Relaxed structures from a DFT study of these cases:
- (3-aminopropyl)triethoxysilane adsorbed on amorphous HfO2 with 6.7 OH per nm²
- the reaction APTES → Si(OEt)2(C3H8N)* + OEt* (with further changes of bonds; APTES = (3-aminopropyl)triethoxysilane) on amorphous HfO2 with 6.7 OH per nm²
- the reaction O-H* + APTES → O-Si(OEt)2(C3H8N)* + EtOH (APTES = (3-aminopropyl)triethoxysilane) on amorphous HfO2 with 6.7 OH per nm²
- the reaction APTES → C9H22NO3Si* + H* (by N-H scission; APTES = (3-aminopropyl)triethoxysilane) on amorphous HfO2 with 6.7 OH per nm²

They can include metastable forms and reference structures, such as a clean host or a free molecule. Learned potentials proposed many of the starting structures, and made any amorphous part.

A slab (C9H37Hf28NO66Si), relaxed in r2SCAN+rVV10 with the first 49 atoms held:
142
Lattice="11.0452 0 0 -0.3012 10.8186 0 0 0 35" pbc="T T F"
H 3.936 6.808 6
O 4.146 7.474 6.655
H 0.503 1.544 7.021
H 2.618 3.776 7.006
O 1.034 0.885 7.479
O 1.971 3.436 7.627
H 6.892 8.544 7.691
O 1.544 9.102 7.87
O 9.528 8.735 8.066
Hf 3.057 7.979 8.209
H 4.377 10.627 8.22
O 2.018 6.307 8.3
O 4.565 9.685 8.312
O 6.901 8.256 8.61
Hf -0.088 9.996 8.558
O 10.165 4.413 8.75
Hf 2.333 1.742 8.914
O 4.261 1.958 8.916
Hf 1.026 4.792 8.981
H 6.879 6.044 8.958
O 9.872 0.572 9.287
O 6.962 5.309 9.578
O 7.57 2.533 9.751
Hf 8.725 8.243 9.782
O 1.72 0.124 9.932
Hf 5.617 9.168 10.042
O 1.548 3.061 10.13
Hf 8.717 4.309 10.109
O 3.958 7.954 10.117
Hf 5.618 2.347 10.356
O 9.403 6.454 10.39
O 10.53 9.066 10.431
O 5.564 0.263 10.567
Hf 8.797 1.012 10.78
O 7.66 9.826 10.836
O 0.983 5.385 10.872
O 5.046 4.194 10.951
O 6.887 7.56 10.973
O 9.74 2.813 11.216
Hf 6.206 5.764 11.69
O 1.466 8.172 11.661
Hf 0.732 10.249 11.7
Hf -0.152 6.857 11.828
Hf 0.517 3.438 11.92
O 7.726 4.499 11.956
O 4.279 2.08 12.061
O 6.846 1.814 12.203
Hf 3.387 7.977 12.179
O 5.192 9.052 12.168
O 9.965 0.16 12.247
O 0.986 1.48 12.341
O 4.175 6.112 12.334
O 2.793 10.161 12.54
Hf 5.182 0.3 12.64
O 10.293 5.038 12.591
Hf 4.025 3.996 12.768
O 9.399 8.09 12.797
Hf 7.37 8.72 12.763
O 2.083 3.876 13.16
O 6.73 6.895 13.472
O 6.679 10.464 13.541
Hf 7.477 3.112 13.621
O 5.773 4.239 13.615
O 0.455 9.895 13.718
O 0.393 6.862 13.915
Hf 10.777 1.055 13.971
O -0.088 3.153 14.223
O 3.019 8.113 14.249
O 8.855 1.71 14.265
O 4.376 0.211 14.497
Hf 10.223 5.146 14.573
Hf 10.161 8.579 14.74
Hf 2.243 10.085 14.739
O 8.279 4.69 14.823
H 5.785 4.881 14.911
O 7.941 8.755 14.869
O 3.192 5.205 15.012
O 1.536 1.227 15.086
O 6.562 1.879 15.129
Hf 7.936 0.142 15.25
Hf 1.847 3.321 15.152
O 3.872 2.865 15.281
Hf 7.423 6.7 15.375
Hf 1.928 6.803 15.373
O 9.664 10.488 15.36
O 9.464 6.826 15.628
O 0.739 5.041 15.823
O 5.863 5.328 15.833
O 0.981 8.609 15.863
Hf 4.907 1.327 16.078
O 6.046 10.577 16.601
O 3.084 10.675 16.696
Hf 4.177 4.657 16.782
H 5.919 9.643 16.841
O 6.688 7.593 17.018
H 9.743 1.214 17.114
O 2.963 6.457 17.164
N 8.752 1.099 17.312
O 2.346 3.565 17.25
H 2.468 10.718 17.431
H 7.52 4.766 17.49
H 8.374 2.011 17.557
O 5.114 2.827 17.576
H 1.69 4.156 17.637
H 6.095 7.073 17.582
H 9.876 3.916 17.698
H 9.778 5.667 17.85
H 3.158 6.895 17.995
H 5.913 2.955 18.115
H 8.383 9.961 18.068
C 9.502 4.726 18.331
C 8.579 0.165 18.448
C 7.999 4.672 18.466
O 4.864 5.483 18.517
H 7.547 0.262 18.781
O 7.491 3.424 19.003
H 5.449 4.958 19.067
H 7.645 5.496 19.093
H 10.54 0.038 19.319
H 5.063 0.476 19.283
H 10 4.678 19.301
C 9.536 0.36 19.618
H 10.26 2.403 19.554
C 9.616 1.786 20.188
C 4.753 0.667 20.312
H 3.67 0.813 20.321
H 5.18 2.772 20.26
Si 8.032 2.724 20.41
H 8.911 10.49 20.404
O 6.862 1.685 20.842
C 5.447 1.893 20.858
H 4.694 10.608 20.912
H 6.551 4.959 21.133
H 10.12 1.759 21.159
H 8.451 6.578 21.243
O 8.324 3.917 21.485
H 5.142 2.084 21.892
C 7.332 4.86 21.899
C 7.983 6.199 22.153
H 7.24 6.925 22.486
H 6.852 4.482 22.807
H 8.751 6.106 22.921

A slab (C9H37Hf28NO66Si), relaxed in r2SCAN+rVV10 with the first 49 atoms held:
142
Lattice="11.0452 0 0 -0.3012 10.8186 0 0 0 35" pbc="T T F"
H 3.936 6.808 6
O 4.146 7.474 6.655
H 0.503 1.544 7.021
H 2.618 3.776 7.006
O 1.034 0.885 7.479
O 1.971 3.436 7.627
H 6.892 8.544 7.691
O 1.544 9.102 7.87
O 9.528 8.735 8.066
Hf 3.057 7.979 8.209
H 4.377 10.627 8.22
O 2.018 6.307 8.3
O 4.565 9.685 8.312
O 6.901 8.256 8.61
Hf -0.088 9.996 8.558
O 10.165 4.413 8.75
Hf 2.333 1.742 8.914
O 4.261 1.958 8.916
Hf 1.026 4.792 8.981
H 6.879 6.044 8.958
O 9.872 0.572 9.287
O 6.962 5.309 9.578
O 7.57 2.533 9.751
Hf 8.725 8.243 9.782
O 1.72 0.124 9.932
Hf 5.617 9.168 10.042
O 1.548 3.061 10.13
Hf 8.717 4.309 10.109
O 3.958 7.954 10.117
Hf 5.618 2.347 10.356
O 9.403 6.454 10.39
O 10.53 9.066 10.431
O 5.564 0.263 10.567
Hf 8.797 1.012 10.78
O 7.66 9.826 10.836
O 0.983 5.385 10.872
O 5.046 4.194 10.951
O 6.887 7.56 10.973
O 9.74 2.813 11.216
Hf 6.206 5.764 11.69
O 1.466 8.172 11.661
Hf 0.732 10.249 11.7
Hf -0.152 6.857 11.828
Hf 0.517 3.438 11.92
O 7.726 4.499 11.956
O 4.279 2.08 12.061
O 6.846 1.814 12.203
Hf 3.387 7.977 12.179
O 5.192 9.052 12.168
O 9.968 0.16 12.248
O 0.988 1.479 12.34
O 4.176 6.113 12.332
O 2.788 10.161 12.545
Hf 5.191 0.302 12.64
O 10.291 5.04 12.588
Hf 4.029 3.997 12.769
O 9.401 8.09 12.802
Hf 7.374 8.717 12.766
O 2.087 3.884 13.156
O 6.737 6.893 13.479
O 6.686 10.464 13.537
Hf 7.478 3.117 13.611
O 5.777 4.253 13.609
O 0.447 9.896 13.722
O 0.393 6.862 13.918
Hf 10.78 1.057 13.972
O 8.855 1.713 14.238
O -0.077 3.156 14.205
O 3.016 8.106 14.249
O 4.39 0.171 14.502
Hf 10.226 5.152 14.571
Hf 10.155 8.585 14.749
Hf 2.239 10.076 14.738
O 8.287 4.685 14.818
H 5.806 4.867 14.919
O 7.946 8.758 14.872
O 3.193 5.205 15.014
O 1.551 1.229 15.078
O 6.544 1.885 15.1
Hf 1.853 3.32 15.144
Hf 7.948 0.151 15.239
O 3.887 2.867 15.259
Hf 7.425 6.696 15.385
Hf 1.925 6.803 15.376
O 9.662 10.505 15.381
O 9.464 6.824 15.628
O 0.736 5.034 15.829
O 5.887 5.302 15.847
O 0.984 8.61 15.864
Hf 4.9 1.317 16.057
H 9.42 3.062 16.458
O 6.079 10.594 16.624
O 3.078 10.676 16.701
Hf 4.186 4.656 16.776
H 5.94 9.653 16.833
H 10.533 1.795 16.993
O 6.655 7.605 17.004
N 8.499 1.385 17.222
O 2.342 3.57 17.25
O 2.959 6.445 17.168
C 9.618 2.339 17.252
H 7.634 1.899 17.379
H 2.435 10.759 17.41
O 5.058 2.785 17.583
H 1.682 4.193 17.577
H 6.075 7.074 17.571
H 8.564 0.752 18.017
H 3.175 6.894 17.988
H 7.856 3.987 18.207
H 10.582 3.822 18.425
H 5.324 2.843 18.514
O 4.865 5.473 18.512
C 9.8 3.072 18.578
H 5.508 4.983 19.034
C 8.506 3.76 19.065
H 10.184 2.371 19.328
H 6.712 9.614 19.296
H 5.283 10.644 19.365
H 8.736 4.739 19.5
H 3.335 2.903 19.812
C 6.02 10.117 19.973
O 7.74 1.249 20.117
O 5.956 3.292 20.182
Si 7.53 2.854 20.354
H 5.504 9.354 20.56
H 3.989 1.521 20.71
C 3.727 2.579 20.779
C 7.047 0.256 20.888
C 4.924 3.408 21.181
H 4.657 4.466 21.24
H 10.526 3.805 21.333
H 2.936 2.687 21.525
H 7.488 10.546 21.494
H 6.346 0.739 21.58
O 7.897 3.232 21.903
H 5.326 3.1 22.149
H 9.354 1.794 22.241
C 10.221 3.767 22.38
C 9.074 2.799 22.581
H 9.933 4.771 22.69
H 0.039 3.455 22.973
H 8.817 2.729 23.641

A slab (C9H37Hf28NO66Si), relaxed in r2SCAN+rVV10 with the first 49 atoms held:
142
Lattice="11.0452 0 0 -0.3012 10.8186 0 0 0 35" pbc="T T F"
H 3.936 6.808 6
O 4.146 7.474 6.655
H 0.503 1.544 7.021
H 2.618 3.776 7.006
O 1.034 0.885 7.479
O 1.971 3.436 7.627
H 6.892 8.544 7.691
O 1.544 9.102 7.87
O 9.528 8.735 8.066
Hf 3.057 7.979 8.209
H 4.377 10.627 8.22
O 2.018 6.307 8.3
O 4.565 9.685 8.312
O 6.901 8.256 8.61
Hf -0.088 9.996 8.558
O 10.165 4.413 8.75
Hf 2.333 1.742 8.914
O 4.261 1.958 8.916
Hf 1.026 4.792 8.981
H 6.879 6.044 8.958
O 9.872 0.572 9.287
O 6.962 5.309 9.578
O 7.57 2.533 9.751
Hf 8.725 8.243 9.782
O 1.72 0.124 9.932
Hf 5.617 9.168 10.042
O 1.548 3.061 10.13
Hf 8.717 4.309 10.109
O 3.958 7.954 10.117
Hf 5.618 2.347 10.356
O 9.403 6.454 10.39
O 10.53 9.066 10.431
O 5.564 0.263 10.567
Hf 8.797 1.012 10.78
O 7.66 9.826 10.836
O 0.983 5.385 10.872
O 5.046 4.194 10.951
O 6.887 7.56 10.973
O 9.74 2.813 11.216
Hf 6.206 5.764 11.69
O 1.466 8.172 11.661
Hf 0.732 10.249 11.7
Hf -0.152 6.857 11.828
Hf 0.517 3.438 11.92
O 7.726 4.499 11.956
O 4.279 2.08 12.061
O 6.846 1.814 12.203
Hf 3.387 7.977 12.179
O 5.192 9.052 12.168
O 9.967 0.16 12.244
O 0.991 1.478 12.338
O 4.171 6.113 12.333
O 2.795 10.168 12.546
Hf 5.192 0.304 12.643
O 10.289 5.042 12.579
Hf 4.026 3.994 12.766
O 9.389 8.092 12.79
Hf 7.368 8.725 12.771
O 2.083 3.902 13.163
O 6.712 6.899 13.469
Hf 7.476 3.11 13.616
O 5.773 4.237 13.603
O 6.689 10.471 13.575
O 0.452 9.889 13.72
O 0.372 6.872 13.92
Hf 10.773 1.052 13.969
O 10.954 3.152 14.191
O 8.849 1.701 14.265
O 2.999 8.118 14.251
O 4.398 0.192 14.504
Hf 10.208 5.153 14.558
Hf 10.135 8.575 14.738
Hf 2.248 10.087 14.728
O 8.266 4.688 14.788
H 5.773 4.807 14.946
O 7.939 8.752 14.87
O 3.196 5.238 15.038
O 1.537 1.234 15.074
O 6.57 1.901 15.141
Hf 1.843 3.318 15.144
Hf 7.94 0.146 15.281
O 3.873 2.882 15.256
Hf 7.378 6.666 15.361
Hf 1.912 6.791 15.377
O 9.662 10.492 15.357
O 9.427 6.812 15.616
O 0.716 5.032 15.807
O 5.861 5.25 15.862
O 0.963 8.614 15.885
Hf 4.903 1.348 16.066
H 9.433 2.945 16.203
O 6.075 10.647 16.661
O 3.058 10.734 16.693
Hf 4.135 4.703 16.833
O 6.54 7.597 16.923
H 5.995 9.717 16.943
O 2.3 3.579 17.243
O 2.86 6.446 17.211
H 2.676 0.136 17.334
O 8.853 1.338 17.311
C 9.29 2.722 17.259
H 7.335 3.611 17.354
H 5.947 7.085 17.498
H 0.301 10.457 17.499
O 4.939 2.803 17.619
H 1.628 4.185 17.58
H 8.719 7.786 17.696
H 10.258 2.811 17.764
H 8.673 4.694 17.765
H 0.662 1.322 17.87
C 8.292 3.672 17.872
H 1.493 8.765 17.912
H 2.77 6.95 18.042
O 8.548 9.753 18.139
C 0.381 0.355 18.302
H 10.213 8.516 18.282
C 9.127 8.474 18.428
Si 9.571 0.357 18.463
H 5.304 2.776 18.505
O 4.949 5.538 18.485
H 2.876 9.197 18.623
N 1.995 8.723 18.801
H 8.166 3.468 18.936
H 5.745 5.179 18.884
H 6.618 0.83 19.061
H 2.211 0.617 19.43
C 1.251 0.095 19.55
C 8.774 7.998 19.818
C 1.257 9.439 19.844
H 7.69 7.926 19.921
O 9.189 0.911 19.952
H 9.205 7.008 19.989
H 0.329 8.894 20.037
C 6.747 1.17 20.091
H 6.784 2.262 20.109
H 0.782 0.542 20.432
H 9.159 8.668 20.591
C 8.01 0.583 20.689
H 5.881 0.847 20.674
H 7.611 10.314 20.746
H 1.838 9.384 20.769
H 8.168 0.959 21.703

A slab (C9H37Hf28NO66Si), relaxed in r2SCAN+rVV10 with the first 49 atoms held:
142
Lattice="11.0452 0 0 -0.3012 10.8186 0 0 0 35" pbc="T T F"
H 3.936 6.808 6
O 4.146 7.474 6.655
H 0.503 1.544 7.021
H 2.618 3.776 7.006
O 1.034 0.885 7.479
O 1.971 3.436 7.627
H 6.892 8.544 7.691
O 1.544 9.102 7.87
O 9.528 8.735 8.066
Hf 3.057 7.979 8.209
H 4.377 10.627 8.22
O 2.018 6.307 8.3
O 4.565 9.685 8.312
O 6.901 8.256 8.61
Hf -0.088 9.996 8.558
O 10.165 4.413 8.75
Hf 2.333 1.742 8.914
O 4.261 1.958 8.916
Hf 1.026 4.792 8.981
H 6.879 6.044 8.958
O 9.872 0.572 9.287
O 6.962 5.309 9.578
O 7.57 2.533 9.751
Hf 8.725 8.243 9.782
O 1.72 0.124 9.932
Hf 5.617 9.168 10.042
O 1.548 3.061 10.13
Hf 8.717 4.309 10.109
O 3.958 7.954 10.117
Hf 5.618 2.347 10.356
O 9.403 6.454 10.39
O 10.53 9.066 10.431
O 5.564 0.263 10.567
Hf 8.797 1.012 10.78
O 7.66 9.826 10.836
O 0.983 5.385 10.872
O 5.046 4.194 10.951
O 6.887 7.56 10.973
O 9.74 2.813 11.216
Hf 6.206 5.764 11.69
O 1.466 8.172 11.661
Hf 0.732 10.249 11.7
Hf -0.152 6.857 11.828
Hf 0.517 3.438 11.92
O 7.726 4.499 11.956
O 4.279 2.08 12.061
O 6.846 1.814 12.203
Hf 3.387 7.977 12.179
O 5.192 9.052 12.168
O 9.955 0.165 12.265
O 0.983 1.479 12.347
O 4.171 6.113 12.332
O 2.792 10.174 12.541
Hf 5.169 0.305 12.629
O 10.295 5.039 12.593
Hf 7.383 8.693 12.747
Hf 4.026 3.997 12.779
O 9.405 8.09 12.794
O 2.082 3.889 13.157
O 6.731 6.888 13.47
O 6.702 10.459 13.487
Hf 7.474 3.124 13.616
O 5.777 4.253 13.61
O 0.452 9.907 13.734
O 0.392 6.87 13.916
Hf 10.784 1.062 13.99
O -0.077 3.157 14.225
O 3.017 8.115 14.246
O 8.861 1.731 14.28
O 4.438 0.149 14.501
Hf 10.229 5.152 14.575
O 8.281 4.706 14.802
Hf 10.16 8.595 14.751
O 7.94 8.76 14.846
Hf 2.273 10.084 14.754
H 5.795 4.88 14.921
O 3.208 5.203 15.018
Hf 7.904 0.135 15.149
O 1.54 1.224 15.1
O 6.554 1.86 15.081
O 3.876 2.842 15.232
Hf 1.859 3.325 15.153
Hf 7.432 6.695 15.382
Hf 1.934 6.798 15.374
O 9.63 10.522 15.412
O 9.472 6.836 15.627
O 0.754 5.05 15.818
O 5.881 5.319 15.843
O 0.977 8.609 15.87
Hf 4.896 1.325 16.08
O 3.125 10.689 16.681
O 6.233 10.722 16.708
Hf 4.195 4.672 16.803
H 9.312 3.287 16.922
O 6.717 7.582 17.026
H 6.143 9.813 17.042
H 0.731 0.283 17.212
O 2.363 3.57 17.24
O 2.967 6.474 17.165
H 2.423 10.732 17.391
O 5.073 2.836 17.553
H 1.697 4.152 17.625
H 9.832 4.832 17.627
H 6.143 7.067 17.614
C 9.44 3.838 17.859
H 7.421 4.56 17.942
H 3.185 6.932 17.98
H 0.54 9.697 17.989
H 5.898 2.838 18.081
N 0.802 10.677 18.06
H 9.714 0.998 18.25
H 10.179 3.32 18.473
O 4.89 5.522 18.509
C 8.109 3.976 18.561
O 7.475 2.697 18.769
H 5.205 9.159 18.954
H 5.004 0.804 19.054
C 0.502 0.499 19.225
C 10.021 0.541 19.199
H 5.401 5.026 19.152
H 9.316 10.343 19.185
H 0.89 1.523 19.279
H 8.215 4.492 19.522
H 3.661 9.502 19.749
C 4.744 9.616 19.832
C 5.397 0.263 19.921
O 6.819 0.409 19.976
Si 7.657 1.787 20.133
H 0.547 10.806 20.129
C 9.431 1.324 20.38
H 9.997 2.252 20.53
H 5.09 9.078 20.716
H 4.952 0.718 20.814
H 9.545 0.753 21.309
O 7.062 2.742 21.323
C 7.002 2.329 22.687
H 7.09 1.237 22.761
H 6.011 2.6 23.063
H 9.074 2.716 23.151
H 7.993 4.091 23.417
C 8.082 3.007 23.501
H 7.996 2.732 24.555

A slab (C9H37Hf28NO66Si), relaxed in r2SCAN+rVV10 with the first 49 atoms held:
142
Lattice="11.0452 0 0 -0.3012 10.8186 0 0 0 35" pbc="T T F"
H 3.936 6.808 6
O 4.146 7.474 6.655
H 0.503 1.544 7.021
H 2.618 3.776 7.006
O 1.034 0.885 7.479
O 1.971 3.436 7.627
H 6.892 8.544 7.691
O 1.544 9.102 7.87
O 9.528 8.735 8.066
Hf 3.057 7.979 8.209
H 4.377 10.627 8.22
O 2.018 6.307 8.3
O 4.565 9.685 8.312
O 6.901 8.256 8.61
Hf -0.088 9.996 8.558
O 10.165 4.413 8.75
Hf 2.333 1.742 8.914
O 4.261 1.958 8.916
Hf 1.026 4.792 8.981
H 6.879 6.044 8.958
O 9.872 0.572 9.287
O 6.962 5.309 9.578
O 7.57 2.533 9.751
Hf 8.725 8.243 9.782
O 1.72 0.124 9.932
Hf 5.617 9.168 10.042
O 1.548 3.061 10.13
Hf 8.717 4.309 10.109
O 3.958 7.954 10.117
Hf 5.618 2.347 10.356
O 9.403 6.454 10.39
O 10.53 9.066 10.431
O 5.564 0.263 10.567
Hf 8.797 1.012 10.78
O 7.66 9.826 10.836
O 0.983 5.385 10.872
O 5.046 4.194 10.951
O 6.887 7.56 10.973
O 9.74 2.813 11.216
Hf 6.206 5.764 11.69
O 1.466 8.172 11.661
Hf 0.732 10.249 11.7
Hf -0.152 6.857 11.828
Hf 0.517 3.438 11.92
O 7.726 4.499 11.956
O 4.279 2.08 12.061
O 6.846 1.814 12.203
Hf 3.387 7.977 12.179
O 5.192 9.052 12.168
O 9.962 0.164 12.26
O 0.986 1.479 12.339
O 4.175 6.116 12.335
Hf 5.15 0.3 12.637
O 10.294 5.041 12.594
O 2.796 10.186 12.554
Hf 7.38 8.693 12.747
Hf 4.034 3.992 12.79
O 9.405 8.097 12.792
O 2.086 3.898 13.145
O 6.741 6.886 13.472
O 6.694 10.46 13.485
Hf 7.489 3.132 13.597
O 5.795 4.268 13.602
O 0.453 9.908 13.73
O 0.389 6.879 13.915
Hf 10.79 1.062 13.983
O -0.07 3.156 14.212
O 3.016 8.12 14.242
O 8.864 1.725 14.261
O 4.452 0.132 14.541
Hf 10.231 5.156 14.579
Hf 10.156 8.6 14.745
O 8.29 4.697 14.811
O 7.937 8.762 14.847
Hf 2.257 10.096 14.762
H 5.803 4.881 14.914
O 3.2 5.215 15.006
Hf 7.905 0.133 15.138
O 1.562 1.227 15.074
O 6.571 1.876 15.078
Hf 1.86 3.332 15.139
O 3.911 2.864 15.159
Hf 7.433 6.684 15.385
Hf 1.93 6.808 15.367
O 9.627 10.522 15.396
O 9.472 6.841 15.616
O 0.757 5.05 15.81
O 5.879 5.326 15.836
O 0.991 8.629 15.865
Hf 4.919 1.388 16.066
H 9.18 2.798 16.638
O 3.108 10.74 16.715
O 6.25 10.752 16.726
Hf 4.184 4.695 16.786
O 6.712 7.592 17.02
H 6.132 9.838 17.037
H 10.876 2.943 17.112
O 2.427 3.5 17.185
O 2.971 6.497 17.152
H 2.781 0.047 17.431
C 9.858 2.818 17.496
H 10.081 0.697 17.636
O 5.107 2.863 17.555
H 6.134 7.08 17.604
H 10.751 6.62 17.703
H 1.763 3.837 17.814
H 10.336 9.058 17.915
H 3.202 6.975 17.951
H 8.854 8.131 18.247
C 9.785 1.526 18.284
H 5.689 3.018 18.332
O 9.504 3.978 18.252
O 4.831 5.507 18.521
H 8.774 1.322 18.647
C 9.862 8.356 18.605
C 10.699 7.103 18.682
H 5.457 4.962 19.007
H 0.675 7.335 19.004
H 10.471 1.545 19.135
H 7.673 3.127 19.257
O 0.826 4.138 19.343
Si 10.298 4.582 19.55
O 10.124 6.191 19.64
H 9.789 8.832 19.586
H 3.18 2.962 19.715
H 2.459 5.341 19.701
H 7.54 5.381 19.743
N 6.857 3.42 19.788
C 1.871 4.585 20.227
H 6.654 2.683 20.457
C 7.206 4.664 20.499
C 2.75 3.417 20.609
H 6.294 5.077 20.94
H 9.46 2.818 20.982
C 9.589 3.897 21.129
H 1.43 5.054 21.114
H 2.18 2.66 21.153
H 3.568 3.763 21.245
C 8.268 4.533 21.589
H 10.33 3.994 21.929
H 8.468 5.54 21.968
H 7.855 3.958 22.426

A slab (C9H37Hf28NO66Si), relaxed in r2SCAN+rVV10 with the first 49 atoms held:
142
Lattice="11.0452 0 0 -0.3012 10.8186 0 0 0 35" pbc="T T F"
H 3.936 6.808 6
O 4.146 7.474 6.655
H 0.503 1.544 7.021
H 2.618 3.776 7.006
O 1.034 0.885 7.479
O 1.971 3.436 7.627
H 6.892 8.544 7.691
O 1.544 9.102 7.87
O 9.528 8.735 8.066
Hf 3.057 7.979 8.209
H 4.377 10.627 8.22
O 2.018 6.307 8.3
O 4.565 9.685 8.312
O 6.901 8.256 8.61
Hf -0.088 9.996 8.558
O 10.165 4.413 8.75
Hf 2.333 1.742 8.914
O 4.261 1.958 8.916
Hf 1.026 4.792 8.981
H 6.879 6.044 8.958
O 9.872 0.572 9.287
O 6.962 5.309 9.578
O 7.57 2.533 9.751
Hf 8.725 8.243 9.782
O 1.72 0.124 9.932
Hf 5.617 9.168 10.042
O 1.548 3.061 10.13
Hf 8.717 4.309 10.109
O 3.958 7.954 10.117
Hf 5.618 2.347 10.356
O 9.403 6.454 10.39
O 10.53 9.066 10.431
O 5.564 0.263 10.567
Hf 8.797 1.012 10.78
O 7.66 9.826 10.836
O 0.983 5.385 10.872
O 5.046 4.194 10.951
O 6.887 7.56 10.973
O 9.74 2.813 11.216
Hf 6.206 5.764 11.69
O 1.466 8.172 11.661
Hf 0.732 10.249 11.7
Hf -0.152 6.857 11.828
Hf 0.517 3.438 11.92
O 7.726 4.499 11.956
O 4.279 2.08 12.061
O 6.846 1.814 12.203
Hf 3.387 7.977 12.179
O 5.192 9.052 12.168
O 9.976 0.166 12.245
O 0.999 1.479 12.333
O 4.172 6.112 12.325
Hf 5.164 0.292 12.631
O 10.298 5.034 12.585
O 2.796 10.181 12.565
Hf 4.024 4.004 12.751
O 9.406 8.076 12.812
Hf 7.426 8.68 12.754
O 2.092 3.879 13.167
O 6.735 6.873 13.466
O 6.71 10.456 13.463
Hf 7.48 3.131 13.589
O 5.761 4.239 13.611
O 0.442 9.899 13.753
O 0.42 6.857 13.932
Hf 10.795 1.067 13.971
O 8.859 1.738 14.216
O -0.056 3.145 14.218
O 3.055 8.105 14.237
O 4.461 0.154 14.541
Hf 10.241 5.137 14.566
Hf 2.263 10.09 14.748
O 8.285 4.666 14.782
H 5.772 4.846 14.926
Hf 10.174 8.616 14.918
O 7.931 8.763 14.872
O 3.222 5.189 15.029
Hf 7.906 0.148 15.111
O 1.581 1.224 15.077
O 6.578 1.875 15.107
Hf 1.874 3.321 15.164
O 3.904 2.851 15.336
Hf 1.963 6.791 15.345
Hf 7.427 6.634 15.355
O 9.616 10.587 15.38
O 9.443 6.772 15.542
O 0.757 5.037 15.824
O 5.879 5.281 15.851
O 1.081 8.634 15.873
Hf 4.94 1.333 16.1
O 3.137 10.692 16.721
O 6.286 10.72 16.737
H 7.873 3.315 16.75
Hf 4.188 4.667 16.832
H 10.387 3.06 16.865
O 6.74 7.587 17.009
H 6.162 9.792 17.004
H 9.553 1.549 17.225
O 2.938 6.442 17.189
O 2.342 3.588 17.269
N 9.694 8.703 17.29
H 8.693 8.5 17.359
H 2.516 10.79 17.447
C 9.723 2.569 17.579
O 5.052 2.807 17.645
H 1.664 4.191 17.599
H 6.144 7.06 17.568
H 9.825 9.671 17.569
C 8.418 3.321 17.693
H 10.424 6.817 17.76
O 8.636 4.709 18.027
H 3.213 6.944 17.96
C 10.443 7.819 18.2
H 0.433 8.159 18.191
H 5.583 2.886 18.441
H 10.237 2.506 18.539
H 7.788 2.854 18.458
O 4.934 5.543 18.498
H 5.669 5.178 19.008
H 7.822 7.433 19.065
H 0.287 5.279 19.374
Si 8.576 5.184 19.588
C 9.896 7.786 19.623
C 8.566 7.032 19.762
H 0.445 3.593 19.857
H 9.774 8.818 19.974
C 0.106 4.576 20.199
O 7.158 4.559 20.152
H 10.651 7.338 20.276
O 9.755 4.492 20.495
H 8.158 7.209 20.766
H 4.722 4.03 20.98
H 1.949 5.024 21.199
H 5.764 2.65 21.381
C 0.882 4.985 21.429
C 6.732 4.567 21.516
C 5.515 3.68 21.644
H 6.488 5.594 21.811
H 0.569 5.967 21.785
H 7.549 4.213 22.153
H 0.724 4.265 22.233
H 5.14 3.692 22.669
